Relaxed structures: Cmcm ZrSi2(010) on Pbcn CaNb2O6(010)

6 cells of ZrSi2(010) on 1 of CaNb2O6(010), with [101] along [001]; the film is strained by +0.2% and −3.9% in the plane and +1.7% along its normal. The learned potential PET-MAD placed the film on the substrate, for up to three pairs of terminations. DFT then relaxed up to 6 Å on each side of the interface, with the rest of the substrate held and the rest of the film rigid, and the same atoms of each slab alone.

The interface (14 Ca, 28 Nb, 84 O, 48 Si and 24 Zr atoms), relaxed in r2SCAN+rVV10:
198
Lattice="5.2063 0 0 0 14.9812 0 0 0 48" pbc="T T F"
O 0.32 1.59 6.958
O 2.274 13.392 6.96
O 4.796 6.008 7.203
O 3.007 8.973 7.2
O 2.954 3.638 7.397
O 4.852 11.348 7.396
Nb 1.454 2.492 7.982
Ca 1.3 7.485 7.968
Nb 1.143 12.488 7.988
Ca 3.902 14.978 8.161
Nb 4.035 4.93 8.385
Nb 3.771 10.048 8.381
O 0.427 3.802 8.902
O 2.174 11.177 8.902
O 2.224 1.213 8.995
O 0.049 9.008 9.044
O 0.377 13.768 9.001
O 2.556 5.975 9.05
O 5.184 6.03 9.894
O 2.627 8.95 9.892
O 4.765 1.37 10.023
O 3.041 13.609 10.02
O 3.139 3.835 10.294
O 4.67 11.148 10.294
Nb 1.456 5.067 10.603
Nb 1.146 9.915 10.599
Ca 1.302 -0.001 10.805
Ca 3.904 7.488 11.12
Nb 4.148 2.488 11.277
Nb 3.663 12.495 11.276
O 0.608 3.67 11.634
O 1.998 11.311 11.631
O 2.091 6.205 11.819
O 0.514 8.775 11.816
O 2.679 1.481 11.985
O 5.131 13.501 11.986
O 0.059 1.481 12.762
O 2.544 13.5 12.762
O 4.716 6.162 12.914
O 3.093 8.819 12.914
O 3.25 3.636 13.163
O 4.56 11.345 13.163
Nb 1.562 2.472 13.447
Nb 1.041 12.509 13.447
Ca 1.302 7.491 13.66
Ca 3.905 0 13.953
Nb 4.165 5.018 14.166
Nb 3.644 9.963 14.166
O 0.647 3.854 14.449
O 1.956 11.127 14.449
O 2.113 1.329 14.699
O 0.49 13.652 14.699
O 2.663 6.01 14.851
O 5.147 8.972 14.851
O 0.059 6.01 15.63
O 2.544 8.972 15.63
O 4.716 1.329 15.782
O 3.093 13.652 15.782
O 3.25 3.854 16.032
O 4.56 11.127 16.032
Nb 1.562 5.018 16.315
Nb 1.041 9.963 16.315
Ca 1.302 0 16.528
Ca 3.905 7.491 16.822
Nb 4.165 2.472 17.035
Nb 3.644 12.509 17.035
O 0.647 3.636 17.318
O 1.956 11.345 17.318
O 2.113 6.162 17.567
O 0.49 8.819 17.567
O 2.663 1.481 17.719
O 5.147 13.5 17.719
O 0.059 1.481 18.498
O 2.544 13.5 18.498
O 4.716 6.162 18.651
O 3.093 8.819 18.651
O 3.25 3.636 18.9
O 4.56 11.345 18.9
Nb 1.562 2.472 19.183
Nb 1.041 12.509 19.183
Ca 1.302 7.491 19.396
Ca 3.905 0 19.69
Nb 4.165 5.018 19.903
Nb 3.644 9.963 19.903
O 0.647 3.854 20.186
O 1.956 11.127 20.186
O 2.113 1.329 20.436
O 0.49 13.652 20.436
O 2.663 6.01 20.588
O 5.147 8.972 20.588
O 0.053 6 21.392
O 2.551 8.982 21.392
O 4.72 1.318 21.496
O 3.091 13.664 21.494
O 3.235 3.831 21.742
O 4.576 11.15 21.742
Nb 1.558 4.997 22.048
Nb 1.046 9.985 22.047
Ca 1.303 0 22.248
Ca 3.906 7.491 22.607
Nb 4.131 2.44 22.748
Nb 3.681 12.542 22.747
O 0.621 3.634 23.099
O 1.986 11.348 23.098
O 2.164 6.123 23.291
O 0.442 8.859 23.292
O 2.658 1.438 23.447
O 5.154 13.544 23.447
O 0.055 1.459 24.205
O 2.553 13.525 24.203
O 4.784 6.226 24.509
O 3.031 8.757 24.511
O 3.117 3.603 24.56
O 4.697 11.38 24.559
Nb 1.495 2.526 24.925
Nb 1.114 12.456 24.924
Ca 1.304 7.491 25.042
Ca 3.908 0 25.172
Nb 3.974 5.005 25.553
Nb 3.842 9.979 25.553
O 0.339 3.705 25.986
O 2.272 11.28 25.986
O 2.297 1.369 26.149
O 0.316 13.615 26.149
O 2.519 6.003 26.232
O 0.092 8.982 26.231
Zr 2.572 1.274 28.237
Zr 0.025 3.808 28.194
Zr 2.592 11.181 28.195
Zr 0.046 13.715 28.236
Zr 2.678 6.182 28.264
Zr 5.146 8.806 28.264
Si 5.183 1.259 28.857
Si 0.067 6.292 28.936
Si 2.551 8.697 28.936
Si 2.641 13.73 28.857
Si 2.62 3.728 28.966
Si 5.204 11.26 28.965
Si 1.309 0.004 30.438
Si 3.93 2.491 30.481
Si 1.312 4.994 30.507
Si 3.912 7.495 30.525
Si 1.307 9.995 30.506
Si 3.894 12.498 30.481
Zr 1.318 2.499 31.347
Zr 1.301 12.49 31.347
Zr 3.913 0.004 31.35
Zr 3.917 4.987 31.365
Zr 1.309 7.494 31.355
Zr 3.908 10.002 31.365
Si 0.008 1.252 33.52
Si 2.611 1.252 33.518
Si 0.008 3.749 33.518
Si 2.611 3.749 33.52
Si 0.008 6.246 33.52
Si 2.611 6.246 33.518
Si 0.008 8.743 33.518
Si 2.611 8.743 33.52
Si 0.008 11.24 33.52
Si 2.611 11.24 33.518
Si 0.008 13.736 33.518
Si 2.611 13.737 33.52
Zr 1.307 0.003 35.677
Zr 3.91 2.499 35.677
Zr 1.307 4.996 35.677
Zr 3.91 7.493 35.677
Zr 1.307 9.99 35.677
Zr 3.91 12.487 35.677
Si 3.911 0.002 36.517
Si 1.308 2.499 36.517
Si 3.911 4.996 36.517
Si 1.308 7.493 36.517
Si 3.911 9.99 36.517
Si 1.308 12.486 36.517
Si 2.612 1.253 38.065
Si 0.009 3.75 38.065
Si 2.612 6.247 38.065
Si 0.009 8.744 38.065
Si 2.612 11.241 38.065
Si 0.009 13.738 38.065
Zr 0.009 1.254 38.855
Zr 2.612 3.751 38.855
Zr 0.009 6.248 38.855
Zr 2.612 8.745 38.855
Zr 0.009 11.242 38.855
Zr 2.612 13.738 38.855
Si 1.318 0.009 41.05
Si 3.921 2.506 41.05
Si 1.318 5.003 41.05
Si 3.921 7.5 41.05
Si 1.318 9.997 41.05
Si 3.921 12.494 41.05
Si 3.909 0.006 41.054
Si 1.306 2.503 41.054
Si 3.909 5 41.054
Si 1.306 7.497 41.054
Si 3.909 9.994 41.054
Si 1.306 12.491 41.054

The strained slab of Cmcm ZrSi2(010) alone (48 Si and 24 Zr atoms), relaxed in r2SCAN+rVV10:
72
Lattice="5.2063 0 0 0 14.9812 0 0 0 25.92" pbc="T T F"
Zr 2.619 1.25 6.574
Zr 0.017 3.747 6.565
Zr 2.62 6.245 6.574
Zr 0.017 8.742 6.565
Zr 2.622 11.24 6.574
Zr 0.017 13.736 6.56
Si 0.016 1.251 7.087
Si 2.62 3.747 7.057
Si 0.017 6.245 7.085
Si 2.62 8.742 7.054
Si 0.018 11.239 7.084
Si 2.62 13.736 7.072
Si 3.919 2.505 8.696
Si 1.32 4.991 8.696
Si 3.92 7.499 8.695
Si 1.321 9.985 8.695
Si 3.924 12.492 8.698
Si 1.317 14.979 8.699
Zr 3.921 0.005 9.608
Zr 1.318 2.497 9.608
Zr 3.922 4.999 9.608
Zr 1.319 7.491 9.608
Zr 3.923 9.993 9.608
Zr 1.32 12.484 9.608
Si 0.018 1.252 11.763
Si 2.621 1.251 11.76
Si 0.017 3.748 11.76
Si 2.621 3.748 11.763
Si 0.018 6.245 11.763
Si 2.621 6.245 11.76
Si 0.017 8.742 11.76
Si 2.621 8.742 11.763
Si 0.018 11.239 11.763
Si 2.621 11.239 11.76
Si 0.017 13.736 11.76
Si 2.621 13.736 11.763
Zr 1.317 0.002 13.919
Zr 3.92 2.498 13.919
Zr 1.317 4.995 13.919
Zr 3.92 7.492 13.919
Zr 1.317 9.989 13.919
Zr 3.92 12.486 13.919
Si 3.921 0.001 14.759
Si 1.318 2.498 14.759
Si 3.921 4.995 14.759
Si 1.318 7.492 14.759
Si 3.921 9.989 14.759
Si 1.318 12.486 14.759
Si 2.622 1.252 16.307
Si 0.018 3.749 16.307
Si 2.622 6.246 16.307
Si 0.018 8.743 16.307
Si 2.622 11.24 16.307
Si 0.018 13.737 16.307
Zr 0.019 1.253 17.098
Zr 2.622 3.75 17.098
Zr 0.019 6.247 17.098
Zr 2.622 8.744 17.098
Zr 0.019 11.241 17.098
Zr 2.622 13.738 17.098
Si 1.328 0.008 19.292
Si 3.919 0.006 19.297
Si 1.315 2.502 19.297
Si 3.931 2.505 19.292
Si 1.328 5.002 19.292
Si 3.919 4.999 19.297
Si 1.315 7.496 19.297
Si 3.931 7.499 19.292
Si 1.328 9.996 19.292
Si 3.919 9.993 19.297
Si 1.315 12.49 19.297
Si 3.931 12.493 19.292

The interface (14 Ca, 28 Nb, 84 O, 48 Si and 24 Zr atoms), relaxed in r2SCAN+rVV10:
198
Lattice="5.2063 0 0 0 14.9812 0 0 0 48" pbc="T T F"
O 0.32 1.59 6.731
O 2.274 13.392 6.733
O 4.796 6.008 6.976
O 3.007 8.973 6.973
O 2.954 3.638 7.17
O 4.852 11.348 7.17
Ca 1.3 7.485 7.741
Nb 1.454 2.492 7.755
Nb 1.143 12.488 7.761
Ca 3.902 14.978 7.934
Nb 4.035 4.93 8.158
Nb 3.771 10.048 8.154
O 0.427 3.802 8.675
O 2.174 11.177 8.675
O 2.224 1.213 8.768
O 2.556 5.975 8.823
O 0.049 9.008 8.817
O 0.377 13.768 8.774
O 5.184 6.03 9.667
O 2.627 8.95 9.665
O 4.765 1.37 9.796
O 3.041 13.609 9.793
O 3.139 3.835 10.068
O 4.67 11.148 10.068
Nb 1.456 5.067 10.376
Nb 1.146 9.915 10.373
Ca 1.302 -0.001 10.578
Ca 3.904 7.488 10.893
Nb 4.148 2.488 11.05
Nb 3.663 12.495 11.049
O 0.608 3.67 11.407
O 1.998 11.311 11.404
O 2.091 6.205 11.592
O 0.514 8.775 11.589
O 2.679 1.481 11.758
O 5.131 13.501 11.759
O 0.059 1.481 12.535
O 2.544 13.5 12.535
O 4.716 6.162 12.687
O 3.093 8.819 12.687
O 3.25 3.636 12.937
O 4.56 11.345 12.937
Nb 1.562 2.472 13.22
Nb 1.041 12.509 13.22
Ca 1.302 7.491 13.433
Ca 3.905 0 13.726
Nb 4.165 5.018 13.939
Nb 3.644 9.963 13.939
O 0.647 3.854 14.223
O 1.956 11.127 14.223
O 2.113 1.329 14.472
O 0.49 13.652 14.472
O 2.663 6.01 14.624
O 5.147 8.972 14.624
O 0.059 6.01 15.403
O 2.544 8.972 15.403
O 4.716 1.329 15.555
O 3.093 13.652 15.555
O 3.25 3.854 15.805
O 4.56 11.127 15.805
Nb 1.562 5.018 16.088
Nb 1.041 9.963 16.088
Ca 1.302 0 16.301
Ca 3.905 7.491 16.595
Nb 4.165 2.472 16.808
Nb 3.644 12.509 16.808
O 0.647 3.636 17.091
O 1.956 11.345 17.091
O 2.113 6.162 17.34
O 0.49 8.819 17.34
O 2.663 1.481 17.492
O 5.147 13.5 17.492
O 0.059 1.481 18.272
O 2.544 13.5 18.272
O 4.716 6.162 18.424
O 3.093 8.819 18.424
O 3.25 3.636 18.673
O 4.56 11.345 18.673
Nb 1.562 2.472 18.956
Nb 1.041 12.509 18.956
Ca 1.302 7.491 19.169
Ca 3.905 0 19.463
Nb 4.165 5.018 19.676
Nb 3.644 9.963 19.676
O 0.647 3.854 19.959
O 1.956 11.127 19.959
O 2.113 1.329 20.209
O 0.49 13.652 20.209
O 2.663 6.01 20.361
O 5.147 8.972 20.361
O 4.731 1.372 21.225
O 0.044 5.998 21.169
O 2.552 8.97 21.174
O 3.069 13.665 21.233
O 4.557 11.14 21.509
O 3.267 3.862 21.551
Nb 1.577 5.02 21.822
Nb 1.027 9.948 21.812
Ca 1.3 0.041 22.02
Ca 3.898 7.459 22.432
Nb 4.205 2.458 22.535
Nb 3.644 12.546 22.486
O 1.948 11.355 22.842
O 0.686 3.637 22.881
O 2.088 6.194 23.053
O 0.424 8.851 23.085
O 2.743 1.419 23.209
O 5.135 13.544 23.171
O 0.152 1.379 23.877
O 2.546 13.564 23.941
O 2.981 8.785 24.26
O 4.608 11.355 24.305
O 3.188 3.632 24.407
O 4.706 6.236 24.48
Nb 1.068 12.46 24.546
Nb 1.612 2.517 24.601
Ca 1.268 7.491 24.907
Ca 3.958 0.012 24.995
Nb 3.72 10.002 25.337
Nb 4.075 5.019 25.637
O 0.365 3.477 25.738
O 2.14 11.296 25.713
O 2.278 5.751 25.893
O 2.261 1.392 25.97
O 0.378 13.471 25.967
O 5.143 9.015 26.1
Si 0.172 3.606 27.564
Si 2.553 6.103 27.588
Si 2.515 11.097 27.583
Si 2.521 1.125 27.697
Si 0.09 13.634 27.698
Si 0.043 8.622 27.807
Zr 5.157 6.075 28.66
Zr 2.611 8.637 28.714
Zr 2.649 13.605 28.739
Zr 5.167 1.135 28.76
Zr 2.64 3.594 28.776
Zr 5.181 11.144 28.76
Si 1.286 7.364 30.838
Si 3.9 7.364 30.838
Si 1.304 2.375 30.874
Si 3.905 2.375 30.878
Si 1.3 4.868 30.858
Si 3.908 4.873 30.863
Si 1.295 9.863 30.86
Si 3.904 9.867 30.858
Si 1.306 12.365 30.868
Si 3.906 12.366 30.868
Si 1.302 14.858 30.855
Si 3.903 14.859 30.863
Zr 2.602 1.127 33.042
Zr 5.205 3.623 33.042
Zr 2.602 6.12 33.042
Zr 5.205 8.617 33.042
Zr 2.602 11.114 33.042
Zr 5.205 13.611 33.042
Si 0 1.127 33.883
Si 2.603 3.624 33.883
Si 0 6.121 33.883
Si 2.603 8.618 33.883
Si 0 11.114 33.883
Si 2.603 13.611 33.883
Si 1.303 2.374 35.419
Si 3.906 4.871 35.419
Si 1.303 7.368 35.419
Si 3.906 9.864 35.419
Si 1.303 12.361 35.419
Si 3.906 14.858 35.419
Zr 3.906 2.374 36.262
Zr 1.303 4.871 36.262
Zr 3.906 7.368 36.262
Zr 1.303 9.865 36.262
Zr 3.906 12.362 36.262
Zr 1.303 14.859 36.262
Si 0.003 1.127 38.419
Si 2.605 1.127 38.415
Si 0.002 3.624 38.415
Si 2.606 3.624 38.419
Si 0.003 6.121 38.419
Si 2.605 6.121 38.415
Si 0.002 8.617 38.415
Si 2.606 8.618 38.419
Si 0.003 11.115 38.419
Si 2.605 11.114 38.415
Si 0.002 13.611 38.415
Si 2.606 13.612 38.419
Zr 1.302 2.375 40.543
Zr 3.905 4.872 40.543
Zr 1.302 7.369 40.543
Zr 3.905 9.866 40.543
Zr 1.302 12.363 40.543
Zr 3.905 14.86 40.543
Si 3.904 2.375 41.211
Si 1.301 4.872 41.211
Si 3.904 7.369 41.211
Si 1.301 9.866 41.211
Si 3.904 12.363 41.211
Si 1.301 14.859 41.211

The strained slab of Cmcm ZrSi2(010) alone (48 Si and 24 Zr atoms), relaxed in r2SCAN+rVV10:
72
Lattice="5.2063 0 0 0 14.9812 0 0 0 26.88" pbc="T T F"
Si 2.608 1.203 6.841
Si 0.005 3.699 6.837
Si 2.608 6.197 6.835
Si 0.004 8.694 6.84
Si 2.608 11.19 6.837
Si 0.004 13.687 6.835
Zr 0.004 1.202 7.512
Zr 2.607 3.7 7.511
Zr 0.004 6.196 7.511
Zr 2.607 8.693 7.512
Zr 0.004 11.19 7.511
Zr 2.608 13.687 7.511
Si 1.306 2.451 9.668
Si 3.909 2.451 9.663
Si 1.306 4.948 9.663
Si 3.909 4.947 9.668
Si 1.306 7.444 9.668
Si 3.909 7.444 9.663
Si 1.306 9.941 9.663
Si 3.909 9.941 9.668
Si 1.306 12.438 9.668
Si 3.909 12.438 9.663
Si 1.306 14.935 9.663
Si 3.909 14.935 9.668
Zr 2.608 1.202 11.831
Zr 0.005 3.699 11.831
Zr 2.608 6.196 11.831
Zr 0.005 8.693 11.831
Zr 2.608 11.19 11.831
Zr 0.005 13.686 11.831
Si 0.006 1.203 12.671
Si 2.609 3.699 12.671
Si 0.006 6.196 12.671
Si 2.609 8.693 12.671
Si 0.006 11.19 12.671
Si 2.609 13.687 12.671
Si 1.309 2.45 14.208
Si 3.912 4.946 14.208
Si 1.309 7.443 14.208
Si 3.912 9.94 14.208
Si 1.309 12.437 14.208
Si 3.912 14.934 14.208
Zr 3.912 2.45 15.051
Zr 1.309 4.947 15.051
Zr 3.912 7.444 15.051
Zr 1.309 9.94 15.051
Zr 3.912 12.437 15.051
Zr 1.309 14.934 15.051
Si 0.009 1.203 17.207
Si 2.611 1.202 17.204
Si 0.008 3.699 17.204
Si 2.612 3.7 17.207
Si 0.009 6.197 17.207
Si 2.611 6.196 17.204
Si 0.008 8.693 17.204
Si 2.612 8.694 17.207
Si 0.009 11.19 17.207
Si 2.611 11.19 17.204
Si 0.008 13.687 17.204
Si 2.612 13.687 17.207
Zr 1.308 2.451 19.331
Zr 3.911 4.948 19.331
Zr 1.308 7.445 19.331
Zr 3.911 9.942 19.331
Zr 1.308 12.438 19.331
Zr 3.911 14.935 19.331
Si 3.91 2.451 20
Si 1.307 4.948 20
Si 3.91 7.444 20
Si 1.307 9.941 20
Si 3.91 12.438 20
Si 1.307 14.935 20

The interface (14 Ca, 28 Nb, 84 O, 48 Si and 24 Zr atoms), relaxed in r2SCAN+rVV10:
198
Lattice="5.2063 0 0 0 14.9812 0 0 0 48" pbc="T T F"
O 0.32 1.59 7.129
O 2.274 13.392 7.131
O 4.796 6.008 7.374
O 3.007 8.973 7.371
O 2.954 3.638 7.568
O 4.852 11.348 7.567
Ca 1.3 7.485 8.139
Nb 1.454 2.492 8.153
Nb 1.143 12.488 8.159
Ca 3.902 14.978 8.332
Nb 4.035 4.93 8.556
Nb 3.771 10.048 8.552
O 0.427 3.802 9.072
O 2.174 11.177 9.072
O 2.224 1.213 9.166
O 2.556 5.975 9.221
O 0.049 9.008 9.215
O 0.377 13.768 9.172
O 5.184 6.03 10.065
O 2.627 8.95 10.063
O 4.765 1.37 10.194
O 3.041 13.609 10.191
O 3.139 3.835 10.466
O 4.67 11.148 10.465
Nb 1.456 5.067 10.774
Nb 1.146 9.915 10.77
Ca 1.302 -0.001 10.976
Ca 3.904 7.488 11.291
Nb 4.148 2.488 11.448
Nb 3.663 12.495 11.447
O 0.608 3.67 11.805
O 1.998 11.311 11.802
O 2.091 6.205 11.99
O 0.514 8.775 11.987
O 2.679 1.481 12.156
O 5.131 13.501 12.157
O 0.059 1.481 12.933
O 2.544 13.5 12.933
O 4.716 6.162 13.085
O 3.093 8.819 13.085
O 3.25 3.636 13.335
O 4.56 11.345 13.335
Nb 1.562 2.472 13.618
Nb 1.041 12.509 13.618
Ca 1.302 7.491 13.831
Ca 3.905 0 14.124
Nb 4.165 5.018 14.337
Nb 3.644 9.963 14.337
O 0.647 3.854 14.62
O 1.956 11.127 14.62
O 2.113 1.329 14.87
O 0.49 13.652 14.87
O 2.663 6.01 15.022
O 5.147 8.972 15.022
O 0.059 6.01 15.801
O 2.544 8.972 15.801
O 4.716 1.329 15.953
O 3.093 13.652 15.953
O 3.25 3.854 16.203
O 4.56 11.127 16.203
Nb 1.562 5.018 16.486
Nb 1.041 9.963 16.486
Ca 1.302 0 16.699
Ca 3.905 7.491 16.992
Nb 4.165 2.472 17.206
Nb 3.644 12.509 17.206
O 0.647 3.636 17.489
O 1.956 11.345 17.489
O 2.113 6.162 17.738
O 0.49 8.819 17.738
O 2.663 1.481 17.89
O 5.147 13.5 17.89
O 0.059 1.481 18.669
O 2.544 13.5 18.669
O 4.716 6.162 18.821
O 3.093 8.819 18.821
O 3.25 3.636 19.071
O 4.56 11.345 19.071
Nb 1.562 2.472 19.354
Nb 1.041 12.509 19.354
Ca 1.302 7.491 19.567
Ca 3.905 0 19.861
Nb 4.165 5.018 20.074
Nb 3.644 9.963 20.074
O 0.647 3.854 20.357
O 1.956 11.127 20.357
O 2.113 1.329 20.607
O 0.49 13.652 20.607
O 2.663 6.01 20.759
O 5.147 8.972 20.759
O 0.06 6.005 21.567
O 2.554 8.976 21.551
O 3.082 13.673 21.633
O 4.738 1.344 21.705
O 3.285 3.863 21.949
O 4.526 11.135 21.912
Nb 1.583 5.037 22.233
Nb 1.034 9.981 22.183
Ca 1.322 0.003 22.449
Ca 3.934 7.53 22.803
Nb 3.625 12.543 22.902
Nb 4.195 2.48 22.961
O 1.879 11.425 23.142
O 0.707 3.652 23.325
O 2.177 6.174 23.471
O 0.505 8.864 23.467
O 5.081 13.575 23.601
O 2.711 1.477 23.665
O 2.474 13.535 24.325
O 0.125 1.489 24.422
O 4.821 6.173 24.662
O 3.158 8.818 24.696
O 3.203 3.681 24.788
O 4.543 11.392 24.752
Nb 1.025 12.409 24.992
Nb 1.597 2.543 25.066
Ca 1.351 7.569 25.22
Ca 3.926 14.938 25.404
O 1.975 11.062 25.773
Nb 4.125 5.045 25.868
Nb 3.708 10.025 25.94
O 0.426 3.72 26.337
O 0.401 13.649 26.339
O 2.362 1.314 26.381
O 2.684 6.178 26.493
O 5.182 8.826 26.517
Si 0.157 13.601 28.042
Si 2.506 1.364 28.094
Si 0.436 3.441 28.095
Si 0.03 6.115 28.221
Si 2.5 6.316 28.177
Si 0.279 8.583 28.156
Si 2.676 8.809 28.223
Si 5.118 1.138 28.273
Si 2.913 3.753 28.302
Si 0.019 11.236 28.335
Si 2.875 13.66 28.252
Si 2.768 11.281 28.353
Zr 1.411 4.939 30.304
Zr 3.985 7.453 30.264
Zr 1.416 14.932 30.257
Zr 4.013 2.45 30.403
Zr 1.379 9.951 30.364
Zr 4.018 12.453 30.489
Si 1.41 2.443 31.201
Si 4.006 4.963 31.203
Si 1.392 7.445 31.196
Si 3.996 9.938 31.214
Si 1.409 12.451 31.205
Si 4.011 14.951 31.204
Si 0.102 1.21 32.736
Si 2.705 3.706 32.736
Si 0.102 6.203 32.736
Si 2.705 8.7 32.736
Si 0.102 11.197 32.736
Si 2.705 13.694 32.736
Zr 2.705 1.21 33.579
Zr 0.102 3.707 33.579
Zr 2.705 6.204 33.579
Zr 0.102 8.701 33.579
Zr 2.705 11.197 33.579
Zr 0.102 13.694 33.579
Si 1.404 2.458 35.738
Si 4.006 2.458 35.735
Si 1.403 4.955 35.735
Si 4.007 4.954 35.738
Si 1.404 7.451 35.738
Si 4.006 7.452 35.735
Si 1.403 9.949 35.735
Si 4.007 9.948 35.738
Si 1.404 12.445 35.738
Si 4.006 12.445 35.735
Si 1.403 14.942 35.735
Si 4.007 14.942 35.738
Zr 0.101 1.21 37.865
Zr 2.704 3.707 37.865
Zr 0.101 6.204 37.865
Zr 2.704 8.701 37.865
Zr 0.101 11.197 37.865
Zr 2.704 13.694 37.865
Si 2.705 1.211 38.811
Si 0.102 3.708 38.811
Si 2.705 6.205 38.811
Si 0.102 8.702 38.811
Si 2.705 11.199 38.811
Si 0.102 13.696 38.811
Si 4.008 2.46 40.489
Si 1.405 4.957 40.489
Si 4.008 7.453 40.489
Si 1.405 9.95 40.489
Si 4.008 12.447 40.489
Si 1.405 14.944 40.489
Zr 1.403 2.461 40.873
Zr 4.006 4.958 40.873
Zr 1.403 7.455 40.873
Zr 4.006 9.952 40.873
Zr 1.403 12.448 40.873
Zr 4.006 14.945 40.873

The strained slab of Cmcm ZrSi2(010) alone (48 Si and 24 Zr atoms), relaxed in r2SCAN+rVV10:
72
Lattice="5.2063 0 0 0 14.9812 0 0 0 25.92" pbc="T T F"
Si 0.116 1.239 6.586
Si 2.73 1.239 6.589
Si 0.125 3.735 6.598
Si 2.721 3.736 6.594
Si 0.126 6.23 6.587
Si 2.721 6.229 6.59
Si 0.128 8.732 6.589
Si 2.718 8.733 6.586
Si 0.12 11.226 6.593
Si 2.727 11.226 6.596
Si 0.12 13.72 6.59
Si 2.727 13.721 6.588
Zr 4.026 2.487 8.849
Zr 4.026 7.481 8.842
Zr 1.423 9.978 8.85
Zr 4.026 12.474 8.849
Zr 1.423 14.971 8.844
Zr 1.423 4.984 8.851
Si 1.422 2.486 9.605
Si 4.026 4.984 9.606
Si 1.423 7.481 9.605
Si 4.026 9.977 9.605
Si 1.423 12.475 9.605
Si 4.026 14.971 9.605
Si 0.121 1.239 11.16
Si 2.724 3.735 11.16
Si 0.121 6.232 11.16
Si 2.724 8.729 11.16
Si 0.121 11.226 11.16
Si 2.724 13.723 11.16
Zr 2.724 1.239 12.003
Zr 0.121 3.736 12.003
Zr 2.724 6.233 12.003
Zr 0.121 8.73 12.003
Zr 2.724 11.226 12.003
Zr 0.121 13.723 12.003
Si 1.423 2.487 14.161
Si 4.026 2.487 14.159
Si 1.422 4.984 14.159
Si 4.026 4.984 14.161
Si 1.423 7.48 14.161
Si 4.026 7.481 14.159
Si 1.422 9.978 14.159
Si 4.026 9.977 14.161
Si 1.423 12.474 14.161
Si 4.026 12.474 14.159
Si 1.422 14.971 14.159
Si 4.026 14.971 14.161
Zr 0.12 1.239 16.288
Zr 2.723 3.736 16.288
Zr 0.12 6.233 16.288
Zr 2.723 8.73 16.288
Zr 0.12 11.226 16.288
Zr 2.723 13.723 16.288
Si 2.724 1.24 17.235
Si 0.121 3.737 17.235
Si 2.724 6.234 17.235
Si 0.121 8.731 17.235
Si 2.724 11.228 17.235
Si 0.121 13.725 17.235
Si 4.027 2.489 18.913
Si 1.424 4.986 18.913
Si 4.027 7.482 18.913
Si 1.424 9.979 18.913
Si 4.027 12.476 18.913
Si 1.424 14.973 18.913
Zr 1.422 2.49 19.296
Zr 4.025 4.987 19.296
Zr 1.422 7.484 19.296
Zr 4.025 9.981 19.296
Zr 1.422 12.477 19.296
Zr 4.025 14.974 19.296
